Relaxed surfaces of YGa6 (P4/nbm)

Miller indices refer to the conventional cell with roughly a = 5.9 Å, c = 7.5 Å. A slab's termination, or an adsorbate's site, needn't be the most stable one. Unless it was free, the lattice is the bulk crystal's, which may come from another functional.

A (201) slab (36 Ga and 6 Y atoms), relaxed in RPBE with the first 14 atoms held:
42
Lattice="6.0577 0 0 0 16.5234 0 0 0 22.5816" pbc="T T F"
Ga 2.592 0.459 10.468
Ga 3.466 8.72 10.468
Ga 4.543 4.329 10.835
Ga 1.514 12.591 10.835
Ga 5.621 0.138 11.281
Ga 0.437 2.571 11.3
Y 1.514 5.486 11.291
Ga 0.437 8.4 11.281
Ga 5.621 10.833 11.3
Y 4.543 13.747 11.291
Ga 4.543 6.642 11.747
Ga 1.514 14.904 11.747
Ga 3.466 2.251 12.114
Ga 2.592 10.513 12.114
Ga 2.865 1.091 7.779
Ga 3.192 9.353 7.779
Ga 1.679 5.399 7.896
Ga 4.378 13.661 7.896
Ga 0.363 1.192 8.546
Ga 3.29 3.54 8.53
Ga 5.694 9.454 8.546
Ga 2.768 11.802 8.53
Y 4.551 6.549 8.623
Y 1.507 14.81 8.623
Ga 6.041 3.694 8.675
Ga 0.017 11.956 8.675
Ga 1.481 7.68 8.826
Ga 4.576 15.942 8.826
Ga 1.481 3.291 13.755
Ga 4.576 11.553 13.755
Ga 6.041 7.277 13.907
Ga 0.017 15.539 13.907
Ga 5.694 1.518 14.035
Y 4.551 4.423 13.959
Ga 0.363 9.779 14.035
Y 1.507 12.684 13.959
Ga 3.29 7.431 14.052
Ga 2.768 15.693 14.052
Ga 1.679 5.572 14.685
Ga 4.378 13.834 14.685
Ga 3.192 1.618 14.802
Ga 2.865 9.88 14.802

A (201) slab (36 Ga and 6 Y atoms), relaxed in RPBE with the first 24 atoms held:
42
Lattice="6.0577 0 0 0 16.5234 0 0 0 22.5816" pbc="T T F"
Ga 2.865 1.091 6.529
Ga 3.192 9.353 6.529
Ga 1.679 5.399 6.646
Ga 4.378 13.661 6.646
Ga 0.363 1.192 7.296
Ga 3.29 3.54 7.28
Ga 5.694 9.454 7.296
Ga 2.768 11.802 7.28
Ga 6.041 3.694 7.425
Y 4.551 6.549 7.373
Ga 0.017 11.956 7.425
Y 1.507 14.81 7.373
Ga 1.481 7.68 7.576
Ga 4.576 15.942 7.576
Ga 2.592 0.459 9.218
Ga 3.466 8.72 9.218
Ga 4.543 4.329 9.585
Ga 1.514 12.591 9.585
Ga 5.621 0.138 10.031
Y 1.514 5.486 10.041
Ga 0.437 8.4 10.031
Y 4.543 13.747 10.041
Ga 0.437 2.571 10.05
Ga 5.621 10.833 10.05
Ga 4.432 6.661 10.512
Ga 1.626 14.923 10.512
Ga 3.116 2.492 10.587
Ga 2.942 10.753 10.587
Ga 6.019 7.238 12.632
Ga 0.039 15.5 12.632
Ga 5.718 1.467 12.69
Ga 1.46 3.249 12.696
Y 4.531 4.361 12.652
Ga 0.339 9.728 12.69
Ga 4.597 11.51 12.696
Y 1.527 12.623 12.652
Ga 3.386 7.334 12.923
Ga 2.672 15.595 12.923
Ga 3.226 1.523 13.222
Ga 2.831 9.785 13.222
Ga 1.666 5.574 13.353
Ga 4.392 13.836 13.353

A (201) slab with O added as an adsorbate (36 Ga, 1 O and 6 Y atoms), relaxed in RPBE with the first 24 atoms held:
43
Lattice="6.0577 0 0 0 16.5234 0 0 0 22.5816" pbc="T T F"
Ga 2.865 1.091 6.529
Ga 3.192 9.353 6.529
Ga 1.679 5.399 6.646
Ga 4.378 13.661 6.646
Ga 0.363 1.192 7.296
Ga 3.29 3.54 7.28
Ga 5.694 9.454 7.296
Ga 2.768 11.802 7.28
Ga 6.041 3.694 7.425
Y 4.551 6.549 7.373
Ga 0.017 11.956 7.425
Y 1.507 14.81 7.373
Ga 1.481 7.68 7.576
Ga 4.576 15.942 7.576
Ga 2.592 0.459 9.218
Ga 3.466 8.72 9.218
Ga 4.543 4.329 9.585
Ga 1.514 12.591 9.585
Ga 5.621 0.138 10.031
Y 1.514 5.486 10.041
Ga 0.437 8.4 10.031
Y 4.543 13.747 10.041
Ga 0.437 2.571 10.05
Ga 5.621 10.833 10.05
Ga 2.972 10.808 10.443
Ga 4.434 6.66 10.525
Ga 1.645 14.924 10.555
Ga 3.338 2.318 10.717
Ga 4.504 11.655 12.435
Ga 1.425 3.35 12.48
Ga 2.872 7.036 12.646
Ga 6.046 7.106 12.597
Ga 5.944 15.46 12.569
Ga 5.661 1.476 12.679
Y 4.479 4.349 12.719
Y 1.425 12.536 12.734
Ga 2.89 9.558 12.89
Ga 5.918 9.604 12.997
Ga 2.524 15.74 12.989
Ga 3.165 1.66 13.452
Ga 4.193 13.87 13.494
O 1.423 10.576 13.718
Ga 1.38 5.393 13.992

A (201) slab with O added as an adsorbate (36 Ga, 1 O and 6 Y atoms), relaxed in RPBE with the first 24 atoms held:
43
Lattice="6.0577 0 0 0 16.5234 0 0 0 22.5816" pbc="T T F"
Ga 2.865 1.091 6.529
Ga 3.192 9.353 6.529
Ga 1.679 5.399 6.646
Ga 4.378 13.661 6.646
Ga 0.363 1.192 7.296
Ga 3.29 3.54 7.28
Ga 5.694 9.454 7.296
Ga 2.768 11.802 7.28
Ga 6.041 3.694 7.425
Y 4.551 6.549 7.373
Ga 0.017 11.956 7.425
Y 1.507 14.81 7.373
Ga 1.481 7.68 7.576
Ga 4.576 15.942 7.576
Ga 2.592 0.459 9.218
Ga 3.466 8.72 9.218
Ga 4.543 4.329 9.585
Ga 1.514 12.591 9.585
Ga 5.621 0.138 10.031
Y 1.514 5.486 10.041
Ga 0.437 8.4 10.031
Y 4.543 13.747 10.041
Ga 0.437 2.571 10.05
Ga 5.621 10.833 10.05
Ga 4.399 6.679 10.541
Ga 1.526 14.903 10.553
Ga 3.185 2.45 10.699
Ga 2.747 10.605 10.753
Ga 3.481 16.008 11.969
Ga 0.104 7.277 12.536
Ga 4.75 11.52 12.482
Ga 1.501 3.35 12.64
Ga 0.573 9.789 12.631
Y 4.603 4.46 12.681
Ga 0.324 15.729 12.772
Ga 5.688 1.621 12.868
Y 1.757 12.801 12.965
Ga 3.598 7.519 13.08
Ga 1.856 5.688 13.309
Ga 3.166 1.59 13.405
Ga 4.704 13.873 13.42
Ga 2.989 9.955 13.54
O 3.006 13.86 14.195

A (201) slab with CO added as an adsorbate (1 C, 36 Ga, 1 O and 6 Y atoms), relaxed in RPBE with the first 24 atoms held:
44
Lattice="6.0577 0 0 0 16.5234 0 0 0 22.5816" pbc="T T F"
Ga 2.865 1.091 6.529
Ga 3.192 9.353 6.529
Ga 1.679 5.399 6.646
Ga 4.378 13.661 6.646
Ga 0.363 1.192 7.296
Ga 3.29 3.54 7.28
Ga 5.694 9.454 7.296
Ga 2.768 11.802 7.28
Ga 6.041 3.694 7.425
Y 4.551 6.549 7.373
Ga 0.017 11.956 7.425
Y 1.507 14.81 7.373
Ga 1.481 7.68 7.576
Ga 4.576 15.942 7.576
Ga 2.592 0.459 9.218
Ga 3.466 8.72 9.218
Ga 4.543 4.329 9.585
Ga 1.514 12.591 9.585
Ga 5.621 0.138 10.031
Y 1.514 5.486 10.041
Ga 0.437 8.4 10.031
Y 4.543 13.747 10.041
Ga 0.437 2.571 10.05
Ga 5.621 10.833 10.05
Ga 4.408 6.662 10.523
Ga 1.63 14.921 10.51
Ga 3.122 2.487 10.587
Ga 2.909 10.737 10.596
Ga 0.014 7.231 12.576
Ga 0.054 15.514 12.615
Ga 5.743 1.474 12.725
Ga 1.479 3.252 12.704
Y 4.549 4.363 12.651
Ga 0.36 9.727 12.695
Ga 4.614 11.499 12.661
Y 1.537 12.639 12.737
Ga 2.694 15.621 12.909
Ga 3.484 7.372 13.018
Ga 3.255 1.541 13.223
Ga 1.734 5.595 13.299
Ga 2.836 9.809 13.262
Ga 4.413 13.834 13.313
C 1.446 12.797 15.209
O 1.413 12.864 16.357

A (201) slab with N added as an adsorbate (36 Ga, 1 N and 6 Y atoms), relaxed in RPBE with the first 24 atoms held:
43
Lattice="6.0577 0 0 0 16.5234 0 0 0 22.5816" pbc="T T F"
Ga 2.865 1.091 6.529
Ga 3.192 9.353 6.529
Ga 1.679 5.399 6.646
Ga 4.378 13.661 6.646
Ga 0.363 1.192 7.296
Ga 3.29 3.54 7.28
Ga 5.694 9.454 7.296
Ga 2.768 11.802 7.28
Ga 6.041 3.694 7.425
Y 4.551 6.549 7.373
Ga 0.017 11.956 7.425
Y 1.507 14.81 7.373
Ga 1.481 7.68 7.576
Ga 4.576 15.942 7.576
Ga 2.592 0.459 9.218
Ga 3.466 8.72 9.218
Ga 4.543 4.329 9.585
Ga 1.514 12.591 9.585
Ga 5.621 0.138 10.031
Y 1.514 5.486 10.041
Ga 0.437 8.4 10.031
Y 4.543 13.747 10.041
Ga 0.437 2.571 10.05
Ga 5.621 10.833 10.05
Ga 4.466 6.66 10.502
Ga 2.947 10.788 10.458
Ga 1.655 14.931 10.57
Ga 3.303 2.342 10.708
Ga 4.488 11.61 12.417
Ga 1.387 3.322 12.489
Ga 2.899 7.157 12.564
Ga 5.953 7.188 12.639
Ga 5.928 15.487 12.56
Ga 5.621 1.491 12.679
Y 4.439 4.382 12.709
Y 1.394 12.532 12.802
Ga 2.517 15.732 13.027
Ga 2.861 9.609 13.082
Ga 5.956 9.645 13.243
Ga 3.14 1.659 13.448
Ga 4.198 13.858 13.429
Ga 1.428 5.461 13.769
N 1.43 10.624 13.828

A (201) slab with N added as an adsorbate (36 Ga, 1 N and 6 Y atoms), relaxed in RPBE with the first 24 atoms held:
43
Lattice="6.0577 0 0 0 16.5234 0 0 0 22.5816" pbc="T T F"
Ga 2.865 1.091 6.529
Ga 3.192 9.353 6.529
Ga 1.679 5.399 6.646
Ga 4.378 13.661 6.646
Ga 0.363 1.192 7.296
Ga 3.29 3.54 7.28
Ga 5.694 9.454 7.296
Ga 2.768 11.802 7.28
Ga 6.041 3.694 7.425
Y 4.551 6.549 7.373
Ga 0.017 11.956 7.425
Y 1.507 14.81 7.373
Ga 1.481 7.68 7.576
Ga 4.576 15.942 7.576
Ga 2.592 0.459 9.218
Ga 3.466 8.72 9.218
Ga 4.543 4.329 9.585
Ga 1.514 12.591 9.585
Ga 5.621 0.138 10.031
Y 1.514 5.486 10.041
Ga 0.437 8.4 10.031
Y 4.543 13.747 10.041
Ga 0.437 2.571 10.05
Ga 5.621 10.833 10.05
Ga 4.432 6.688 10.548
Ga 1.377 14.936 10.536
Ga 3.144 2.456 10.739
Ga 2.961 10.637 10.746
Ga 3.478 16.057 11.906
N 3.992 14.151 12.28
Ga 0.956 9.624 12.541
Ga 5.376 1.495 12.629
Ga 1.395 3.195 12.644
Ga 0.096 7.215 12.601
Y 4.602 4.471 12.68
Ga 5.197 11.37 12.743
Y 2.276 12.761 12.699
Ga 3.52 7.466 13.075
Ga 1.037 16.144 13.065
Ga 5.666 13.911 13.194
Ga 1.801 5.546 13.336
Ga 3.214 9.986 13.71
Ga 3.016 1.485 13.831

A (211) slab (60 Ga and 10 Y atoms), relaxed in r2SCAN+rVV10:
70
Lattice="9.5316 0 0 -2.2272 10.9864 0 0 0 27.3029" pbc="T T F"
Ga 6.187 3.837 7.515
Ga 5.659 9.074 7.733
Ga 5.955 6.355 7.926
Y 6.832 1.027 8.21
Ga 1.417 6.094 8.158
Ga 4.088 2.352 8.297
Ga 1.892 3.572 8.597
Ga -1.44 7.583 8.739
Ga 1.603 10.853 8.822
Ga 3.681 6.999 8.926
Ga 0.186 1.637 9.093
Ga -1.08 10.159 9.131
Y 8.591 4.566 9.332
Ga 3.555 9.479 9.472
Ga 5.903 3.23 10.09
Ga 2.387 1.247 10.514
Ga 5.376 5.675 10.533
Y 0.931 8.16 10.575
Ga 2.148 5.329 10.666
Ga 5.644 10.418 10.657
Ga 7.799 1.966 10.973
Ga 7.716 6.755 11.226
Ga 3.731 3.523 11.393
Ga 0.53 3.064 11.563
Ga 7.523 9.206 11.661
Y 5.058 0.682 11.77
Ga 3.812 8.581 11.845
Ga -0.027 5.462 12.236
Ga 0.069 10.426 12.467
Ga 5.644 7.186 12.69
Y 6.753 4.211 13.042
Ga 2.125 6.62 13.028
Ga 1.66 1.792 13.316
Ga 7.991 1.335 13.365
Ga 1.837 9.098 13.481
Ga 4.042 2.836 13.822
Ga -2.112 10.599 13.938
Ga 4.22 10.142 13.987
Ga 3.755 5.313 14.275
Y -0.873 7.723 14.261
Ga 0.235 4.748 14.613
Ga 5.81 1.508 14.836
Ga 5.907 6.471 15.067
Y 3.048 0.266 15.533
Ga 2.067 3.353 15.458
Ga 7.888 2.728 15.641
Ga 5.35 8.87 15.74
Ga 2.148 8.411 15.91
Ga 7.695 5.179 16.077
Ga -1.92 9.968 16.33
Ga 0.236 1.516 16.646
Ga 3.731 6.605 16.637
Y 4.948 3.774 16.728
Ga 0.503 6.259 16.769
Ga 3.492 10.687 16.789
Ga -0.023 8.704 17.213
Ga 2.324 2.455 17.831
Y 6.82 7.368 17.971
Ga 6.959 1.775 18.172
Ga 5.694 10.297 18.21
Ga 2.199 4.935 18.377
Ga 4.276 1.081 18.481
Ga 7.32 4.351 18.564
Ga 3.987 8.362 18.705
Ga 1.791 9.581 19.006
Ga 4.463 5.84 19.145
Y -0.953 10.907 19.093
Ga -0.075 5.579 19.377
Ga 0.22 2.86 19.57
Ga -0.307 8.097 19.788

A (211) slab (96 Ga and 16 Y atoms), relaxed in r2SCAN+rVV10:
112
Lattice="9.5316 0 0 -2.2272 10.9864 0 0 0 34.7685" pbc="T T F"
Ga 6.273 3.849 7.427
Ga 5.656 9.053 7.6
Ga 6.055 6.376 7.797
Y 6.9 1.022 8.138
Ga 1.505 6.105 8.08
Ga 4.174 2.362 8.163
Ga 1.973 3.589 8.478
Ga -1.394 7.636 8.696
Ga 3.779 7.014 8.785
Ga 1.703 10.872 8.773
Ga 0.27 1.645 8.996
Ga -0.915 10.205 9.139
Y -0.867 4.59 9.263
Ga 3.633 9.473 9.433
Ga 5.979 3.216 9.995
Ga 2.497 1.377 10.423
Ga 5.493 5.67 10.375
Y 1.011 8.138 10.504
Ga 2.252 5.343 10.554
Ga 5.737 10.439 10.555
Ga 7.884 1.983 10.884
Ga 7.779 6.768 11.17
Ga 3.835 3.574 11.322
Ga 0.607 3.076 11.485
Ga 7.562 9.204 11.61
Y 5.137 0.697 11.734
Ga 3.909 8.665 11.828
Ga 0.066 5.49 12.131
Ga 0.126 10.463 12.279
Ga 5.647 7.115 12.596
Ga 2.265 6.647 12.874
Y 6.816 4.206 12.98
Ga 8.077 1.289 13.241
Ga 1.718 1.787 13.256
Ga 1.845 9.135 13.393
Ga 4.089 2.864 13.723
Ga -2.006 10.596 13.862
Ga 4.231 10.152 13.998
Ga 3.844 5.317 14.175
Y -0.835 7.71 14.189
Ga 0.186 4.644 14.433
Ga 5.89 1.579 14.657
Ga 5.985 6.491 14.999
Ga 2.143 3.477 15.307
Ga 8.077 2.728 15.446
Y 3.151 0.309 15.53
Ga 2.152 8.401 15.748
Ga 5.403 8.843 15.681
Ga 7.726 5.182 15.999
Ga -1.792 9.938 16.238
Ga 3.786 6.698 16.417
Ga 0.583 6.245 16.49
Y 5.006 3.816 16.719
Ga 0.065 1.39 16.811
Ga 6.071 0.802 16.993
Ga -0.027 8.636 17.188
Ga 2.254 2.557 17.58
Ga 5.688 10.391 17.776
Y 6.753 7.377 18.05
Ga 2.162 9.804 17.958
Ga 1.645 4.949 18.279
Ga 7.973 4.496 18.352
Ga 4.02 1.255 18.531
Ga 4.033 6.011 18.77
Ga 0.075 2.792 19.02
Ga 6.356 2.35 19.087
Y -0.924 10.885 19.238
Ga 3.682 8.466 19.323
Ga 0.085 7.717 19.461
Ga 5.774 4.703 19.77
Ga 5.869 9.614 20.111
Ga 2.042 6.55 20.336
Y 3.062 3.484 20.579
Ga 7.914 5.876 20.594
Ga 7.527 1.041 20.77
Ga 4.233 0.597 20.907
Ga 7.669 8.33 21.045
Ga 0.383 2.058 21.376
Ga 0.509 9.406 21.513
Ga 3.681 9.905 21.528
Y 4.943 6.988 21.788
Ga -0.038 4.546 21.895
Ga 6.111 4.079 22.172
Ga 2.101 0.73 22.49
Ga 2.161 5.704 22.638
Ga 7.85 2.529 22.941
Y 6.622 10.497 23.035
Ga 4.196 1.989 23.158
Ga 1.62 8.117 23.284
Ga 7.924 7.62 23.446
Ga 3.979 4.426 23.598
Ga 3.875 9.211 23.885
Ga 6.022 0.755 24.214
Ga -0.024 5.851 24.214
Y 1.216 3.055 24.264
Ga -0.27 9.817 24.345
Ga 6.265 5.523 24.394
Ga 5.779 7.978 24.773
Ga 8.125 1.721 25.335
Y 3.094 6.603 25.506
Ga 3.142 0.988 25.629
Ga 1.957 9.549 25.773
Ga 0.524 0.321 25.995
Ga 7.98 4.179 25.984
Ga 3.621 3.557 26.072
Ga 0.255 7.605 26.291
Ga 7.584 8.831 26.605
Y 4.859 10.172 26.631
Ga 0.722 5.089 26.689
Ga 5.704 4.817 26.972
Ga 6.103 2.14 27.168
Ga 5.486 7.345 27.342

A (201) slab (48 Ga and 8 Y atoms), relaxed in r2SCAN+rVV10 with the first 28 atoms held:
56
Lattice="5.9001 0 0 0 16.0925 0 0 0 25.0686" pbc="T T F"
Ga 2.567 0.418 10.395
Ga 3.333 8.464 10.395
Ga 4.425 4.217 10.718
Ga 1.475 12.263 10.718
Ga 5.517 0.136 11.108
Ga 0.383 8.183 11.108
Ga 0.383 2.502 11.216
Y 1.475 5.342 11.162
Ga 5.517 10.548 11.216
Y 4.425 13.389 11.162
Ga 4.425 6.468 11.606
Ga 1.475 14.514 11.606
Ga 3.333 2.221 11.929
Ga 2.567 10.267 11.929
Ga 2.567 7.382 13.139
Ga 3.333 15.429 13.139
Ga 1.475 3.135 13.463
Ga 4.425 11.181 13.463
Y 4.425 4.261 13.907
Ga 5.517 7.101 13.853
Y 1.475 12.307 13.907
Ga 0.383 15.147 13.853
Ga 5.517 1.42 13.961
Ga 0.383 9.466 13.961
Ga 1.475 5.386 14.35
Ga 4.425 13.433 14.35
Ga 2.567 1.139 14.674
Ga 3.333 9.185 14.674
Ga 1.556 5.302 7.819
Ga 4.344 13.348 7.819
Ga 2.768 1.191 7.884
Ga 3.132 9.238 7.884
Ga 0.323 1.212 8.478
Ga 3.159 3.567 8.519
Y 4.443 6.422 8.503
Ga 5.577 9.258 8.478
Ga 2.741 11.613 8.519
Y 1.457 14.468 8.503
Ga 5.867 3.628 8.621
Ga 0.033 11.675 8.621
Ga 1.455 7.528 8.69
Ga 4.445 15.574 8.69
Ga 4.445 2.075 16.379
Ga 0.033 5.974 16.448
Ga 1.455 10.121 16.379
Ga 5.867 14.021 16.448
Ga 2.741 6.036 16.55
Ga 3.159 14.083 16.55
Ga 0.323 0.345 16.591
Y 1.457 3.181 16.565
Ga 5.577 8.391 16.591
Y 4.443 11.227 16.565
Ga 2.768 0.365 17.185
Ga 4.344 4.301 17.249
Ga 3.132 8.412 17.185
Ga 1.556 12.347 17.249

A (112) slab (48 Ga and 8 Y atoms), relaxed in r2SCAN+rVV10 with the first 23 atoms held:
56
Lattice="8.344 0 0 0 11.2099 0 0 0 26.3566" pbc="T T F"
Ga 6.258 9.396 11.073
Y 2.086 1.894 11.27
Y 6.258 1.894 11.27
Ga 2.086 5.602 11.467
Ga 0 10.743 11.762
Ga 4.172 10.743 11.762
Ga 0.542 8.247 12.104
Ga 3.63 8.247 12.104
Ga 6.258 4.794 12.191
Ga 6.258 7.098 13.134
Ga 0.542 3.645 13.222
Ga 3.63 3.645 13.222
Ga 0 1.149 13.563
Ga 4.172 1.149 13.563
Ga 2.086 6.29 13.859
Y 2.086 9.998 14.056
Y 6.258 9.998 14.056
Ga 6.258 2.496 14.253
Ga 0 7.637 14.548
Ga 4.172 7.637 14.548
Ga 4.714 5.141 14.89
Ga 7.802 5.141 14.89
Ga 2.086 1.689 14.977
Ga 0.066 7.11 7.655
Ga 4.106 7.11 7.655
Ga 0.661 9.663 7.972
Ga 3.511 9.663 7.972
Ga 2.086 0.94 8.364
Y 2.086 4.865 8.531
Ga 4.247 2.625 8.634
Ga 8.269 2.625 8.634
Y 6.258 5.025 8.556
Ga 6.258 8.048 8.989
Ga 4.791 0.199 9.275
Ga 7.725 0.199 9.275
Ga 2.086 7.763 9.315
Ga 4.374 6.656 10.337
Ga 8.142 6.656 10.337
Ga 2.086 10.161 10.413
Ga 0.017 4.098 10.699
Ga 4.155 4.098 10.699
Ga 2.086 4.149 15.787
Ga 4.216 0.291 15.953
Ga 8.3 0.291 15.953
Ga 6.258 3.713 16.617
Ga 0.107 9.091 16.589
Ga 4.065 9.091 16.589
Y 2.086 6.896 16.781
Y 6.258 6.89 16.784
Ga 6.258 1.282 17.294
Ga 0.682 2.275 17.428
Ga 3.49 2.275 17.428
Ga 6.258 10.002 17.509
Ga 0.103 4.819 17.579
Ga 4.069 4.819 17.579
Ga 2.086 10.605 17.674

A (321) slab (84 Ga and 14 Y atoms), relaxed in r2SCAN+rVV10 with the first 37 atoms held:
98
Lattice="11.2099 0 0 -4.3171 14.5416 0 0 0 26.7489" pbc="T T F"
Ga -2.02 14.002 11.364
Ga 6.41 1.015 11.465
Ga -1.411 11.505 11.546
Ga 2.702 13.059 11.647
Ga 2.155 5.114 11.848
Ga 6.694 14.485 11.786
Y 9.657 4.925 11.905
Ga 6.757 4.043 12.169
Ga 1.086 11.333 12.163
Ga 4.453 3.139 12.44
Ga 5.807 10.39 12.446
Y 1.553 2.256 12.704
Ga 9.055 2.067 12.761
Ga 0.199 7.238 12.824
Ga 4.191 8.664 12.963
Ga 4.8 6.167 13.145
Ga -2.907 10.219 13.063
Ga 8.913 7.721 13.245
Ga 1.695 9.147 13.384
Ga 4.049 14.318 13.447
Y 0.341 14.129 13.504
Ga 7.296 5.995 13.762
Ga -2.56 13.246 13.768
Ga 0.808 5.052 14.045
Ga 6.347 12.343 14.039
Y 3.446 11.46 14.303
Ga 6.41 1.901 14.422
Ga -0.261 11.271 14.36
Ga -0.808 3.327 14.561
Ga -0.199 0.829 14.743
Ga 3.304 4.881 14.662
Ga 3.913 2.383 14.844
Ga 7.906 3.809 14.983
Ga -0.95 8.98 15.046
Y 6.552 8.791 15.102
Ga 2.297 0.658 15.361
Ga 3.651 7.909 15.367
Ga 1.331 10.517 8.05
Ga 4.388 1.202 8.159
Ga 8.278 8.798 8.316
Ga 9.602 0.573 8.382
Ga 5.78 3.321 8.406
Ga 5.881 9.501 8.437
Ga 1.833 8.082 8.648
Ga -1.206 10.588 8.561
Ga 6.906 0.676 8.699
Ga 5.865 12.117 8.785
Y 1.462 0.982 8.924
Ga 8.974 6.501 8.902
Ga 4.285 7.659 8.883
Ga 3.359 12.815 8.967
Ga -2.76 12.542 9.259
Ga 0.213 6.295 9.378
Y 0.365 13.007 9.558
Ga 3.276 3.413 9.689
Ga 7.308 4.892 9.658
Ga 0.832 3.915 9.884
Ga 4.788 5.425 9.96
Ga 8.04 2.505 10.155
Y 3.5 10.252 10.447
Ga 7.399 10.439 10.394
Ga 10.467 2.11 10.507
Ga 0.469 9.557 10.485
Ga 3.933 1.201 10.846
Ga -1.546 8.116 10.822
Y 6.61 7.583 11.083
Ga 2.865 7.392 11.158
Ga 5.182 12.612 11.421
Ga 1.412 6.859 15.721
Ga 2.639 14.354 15.671
Y -1.571 6.116 15.831
Ga 5.778 5.95 15.899
Ga 5.095 13.887 15.892
Ga 1.189 12.429 16.125
Ga -2.893 10.993 16.236
Ga -1.288 12.952 16.245
Ga 5.779 11.528 16.461
Y 1.544 3.335 16.699
Ga 4.694 3.804 16.957
Ga 4.042 9.874 17.149
Ga 9.738 3.44 17.232
Y 4.66 0.735 17.378
Ga -2.27 8.755 17.368
Ga 7.278 4.28 17.6
Ga 3.157 5.8 17.606
Ga 0.196 8.279 17.624
Ga 10.362 0.957 17.719
Ga 1.633 10.356 17.722
Ga 7.709 1.451 17.908
Ga 7.277 6.966 17.862
Ga 1.697 0.439 18.015
Ga 4.856 7.627 17.977
Y 3.491 12.877 18.138
Ga 0.623 5.836 18.217
Ga 6.619 13.022 18.642
Y 6.713 10.01 18.74
Ga -2.063 12.208 18.662
Ga 0.521 12.531 18.756

A (312) slab (84 Ga and 14 Y atoms), relaxed in r2SCAN+rVV10 with the first 38 atoms held:
98
Lattice="11.2099 0 0 -1.2117 13.9218 0 0 0 26.7316" pbc="T T F"
Ga 0.199 9.254 11.371
Ga 9.452 11.584 11.555
Ga 2.297 0.8 11.812
Ga 7.296 7.76 11.812
Ga 5.261 4.044 11.989
Ga 4.8 8.359 12.042
Y 1.553 3.886 12.107
Y 6.552 10.847 12.107
Ga 3.304 6.374 12.173
Ga 2.844 10.689 12.225
Ga 7.019 0.011 12.402
Ga 0.808 6.972 12.402
Ga 9.862 3.148 12.659
Ga 7.906 5.479 12.843
Ga 9.515 0.063 13.041
Ga 7.559 2.393 13.225
Ga 10.402 5.53 13.482
Ga 4.191 12.491 13.482
Ga 2.155 8.774 13.659
Ga 1.695 13.089 13.711
Y 4.658 1.656 13.777
Y 9.657 8.617 13.777
Ga 0.199 11.105 13.843
Ga 0.95 1.498 13.895
Ga 3.913 4.742 14.072
Ga 8.913 11.703 14.072
Ga 6.757 7.879 14.329
Ga 4.8 10.209 14.513
Ga 6.41 4.794 14.711
Ga 4.453 7.124 14.895
Ga 2.297 3.3 15.152
Ga 7.296 10.261 15.152
Ga -0.95 13.505 15.329
Ga -0.199 3.898 15.381
Y 1.553 6.386 15.447
Y 6.552 13.347 15.447
Ga 9.515 1.914 15.513
Ga 9.055 6.228 15.565
Ga 5.911 3.533 8.089
Ga 1.192 12.532 8.089
Ga 7.507 5.612 8.219
Ga 4.627 1.37 8.28
Ga 7 0.192 8.43
Ga 4.847 5.951 8.487
Ga 0.719 4.419 8.647
Ga 9.813 12.857 8.644
Ga 9.461 1.011 8.66
Ga 0.391 8.329 8.794
Y 1.522 1.386 8.888
Ga 5.822 11.561 8.882
Ga 8.231 10.964 9.025
Ga 3.161 4.154 9.101
Y 6.456 8.397 9.052
Ga 3.376 7.896 9.248
Ga 1.698 10.448 9.519
Ga 10.394 3.068 10.01
Ga 7.947 3.628 9.967
Ga 1.624 6.306 10.048
Ga 4.214 10.115 10.05
Y 9.733 6.142 10.341
Y 3.43 13.114 10.425
Ga 7.354 13.182 10.44
Ga 6.383 1.775 10.644
Ga 6.352 5.753 10.641
Ga 8.996 9.126 10.561
Ga 3.864 2.317 10.705
Ga 0.38 12.544 10.697
Ga 10.926 0.795 11.185
Ga 6.927 2.462 15.741
Ga 0.684 9.416 15.688
Ga 2.807 0.779 15.995
Ga 3.578 12.759 15.972
Ga 3.214 9.363 16.124
Ga 1.472 11.647 16.701
Ga 10.361 8.009 16.987
Ga 7.936 8.552 17.002
Ga 5.236 1.22 17.098
Y 4.524 4.216 17.093
Ga 7.756 4.566 17.072
Y 9.648 11.104 17.128
Ga 6.354 6.695 17.155
Ga 10.086 0.167 17.386
Ga 1.338 4.05 17.496
Ga 3.948 7.238 17.553
Ga 6.514 10.757 17.573
Ga 0.188 13.798 18.068
Ga 4.938 13.103 18.31
Y 7.946 1.824 18.43
Ga 2.745 2.032 18.39
Ga 4.542 9.57 18.427
Ga -0.104 2.162 18.454
Ga 0.031 6.245 18.496
Ga 9.77 4.304 18.648
Y 1.62 8.939 18.57
Ga 2.448 5.851 18.83
Ga 7.37 12.749 18.774
Ga 3.071 11.595 18.959
Ga 0.543 11.575 19.224
